Relaxed structures: Zn2Si2Bi3Sb

In Zn2Si2Bi3Sb, a fraction x of the Sb atoms was replaced by P. Every composition used one cell of 16 atoms with 2 of these sites, and the atoms and the lattice relaxed.

Zn2Si2Bi3Sb (P1), relaxed in PBEsol (GPAW):
16
Lattice="-4.0299 -3.1089 -5.487 -6.8409 3.1096 0.0097 2.814 6.2264 -5.5041" pbc="T T T"
Zn -3.184 3.24 -10.354
Bi -5.321 4.719 -9.624
Si -7.403 3.171 -8.928
Bi -2.622 1.646 -8.242
Si -4.682 0.062 -7.539
Si -4.681 6.284 -7.543
Bi 0.077 4.718 -6.857
Bi -6.766 1.605 -6.843
Zn -8.904 0.12 -6.116
Zn -2.062 3.233 -6.129
Sb -4.029 -1.4 -5.489
Sb -4.027 4.822 -5.492
Zn -5.997 3.236 -4.854
Bi -1.293 1.606 -4.134
Si -3.375 0.057 -3.437
Bi -5.434 1.642 -2.742

Zn2Si2Bi3Sb (P1), relaxed in r2SCAN (GPAW):
16
Lattice="-4.0525 -3.1219 -5.5169 -6.8762 3.1223 0.0077 2.8264 6.2509 -5.5307" pbc="T T T"
Zn -3.209 3.253 -10.403
Bi -5.357 4.743 -9.671
Si -7.444 3.181 -8.981
Bi -2.638 1.642 -8.284
Si -4.71 0.059 -7.574
Si -4.708 6.306 -7.578
Bi -6.798 1.618 -6.886
Bi 0.08 4.743 -6.897
Zn -8.948 0.123 -6.155
Zn -2.07 3.248 -6.166
Sb -4.052 -1.409 -5.518
Sb -4.05 4.839 -5.521
Zn -6.034 3.249 -4.875
Bi -1.306 1.618 -4.151
Si -3.393 0.055 -3.461
Bi -5.464 1.639 -2.757

Zn4Si4Bi6SbP (P1), relaxed in SG4 (VASP):
16
Lattice="-3.9433 -3.0799 -5.3433 -6.7367 3.0778 0.0428 2.7976 6.1627 -5.3897" pbc="T T T"
Zn -2.92 3.378 -10.209
Bi -5.207 4.68 -9.449
Si -7.225 3.113 -8.665
Bi -2.571 1.608 -8.054
Si -4.556 6.213 -7.385
Si -4.57 -0.049 -7.198
Bi 0.146 4.686 -6.718
Bi -6.685 1.51 -6.604
Zn -1.957 3.191 -5.949
Zn -8.999 0.272 -5.842
Sb -3.922 4.76 -5.358
P -3.968 -1.274 -5.339
Zn -5.844 3.17 -4.719
Bi -1.235 1.523 -3.994
Si -3.347 -0.048 -3.482
Bi -5.293 1.601 -2.629

Zn4Si4Bi6SbP (P1), relaxed in r2SCAN (GPAW):
16
Lattice="-3.9788 -3.0878 -5.397 -6.7815 3.0863 0.0312 2.8074 6.1815 -5.4342" pbc="T T T"
Zn -2.985 3.38 -10.282
Bi -5.258 4.72 -9.524
Si -7.279 3.117 -8.778
Bi -2.591 1.596 -8.123
Si -4.609 6.225 -7.427
Si -4.608 -0.06 -7.258
Bi 0.132 4.724 -6.79
Bi -6.712 1.55 -6.682
Zn -1.971 3.212 -6.034
Zn -9.01 0.271 -5.935
P -3.995 -1.319 -5.396
Sb -3.965 4.75 -5.406
Zn -5.923 3.19 -4.743
Bi -1.271 1.557 -4.039
Si -3.38 -0.048 -3.537
Bi -5.351 1.594 -2.669

Zn2Si2Bi3P (P1), relaxed in PBEsol (GPAW):
16
Lattice="-3.8967 -3.0369 -5.2496 -6.6617 3.0358 0.0452 2.7697 6.0808 -5.3016" pbc="T T T"
Zn -2.881 3.304 -10.002
Bi -5.131 4.591 -9.252
Bi -2.511 1.561 -7.903
Si -4.508 -0.067 -7.081
Si -4.505 6.009 -7.084
Bi 0.109 4.592 -6.55
Bi -6.555 1.551 -6.501
Zn -8.805 0.256 -5.756
Zn -2.141 3.297 -5.804
P -3.895 -1.318 -5.252
P -3.893 4.759 -5.255
Zn -5.649 3.3 -4.703
Bi -1.236 1.551 -3.999
Si -3.282 -0.072 -3.421
Si -3.28 6.005 -3.425
Bi -5.278 1.557 -2.605

Zn2Si2Bi3P (P1), relaxed in SG4 (VASP):
16
Lattice="-3.8795 -3.0386 -5.2238 -6.6428 3.0372 0.053 2.769 6.0857 -5.2851" pbc="T T T"
Zn -2.827 3.308 -9.989
Bi -5.096 4.57 -9.213
Bi -2.494 1.572 -7.87
Si -4.483 -0.064 -7.061
Si -4.48 6.017 -7.065
Bi -6.538 1.528 -6.464
Bi 0.108 4.572 -6.521
Zn -2.161 3.297 -5.75
Zn -8.807 0.254 -5.693
P -3.878 -1.282 -5.227
P -3.875 4.799 -5.231
Zn -5.593 3.303 -4.708
Bi -1.219 1.528 -3.985
Si -3.271 -0.07 -3.39
Si -3.268 6.01 -3.394
Bi -5.26 1.567 -2.589
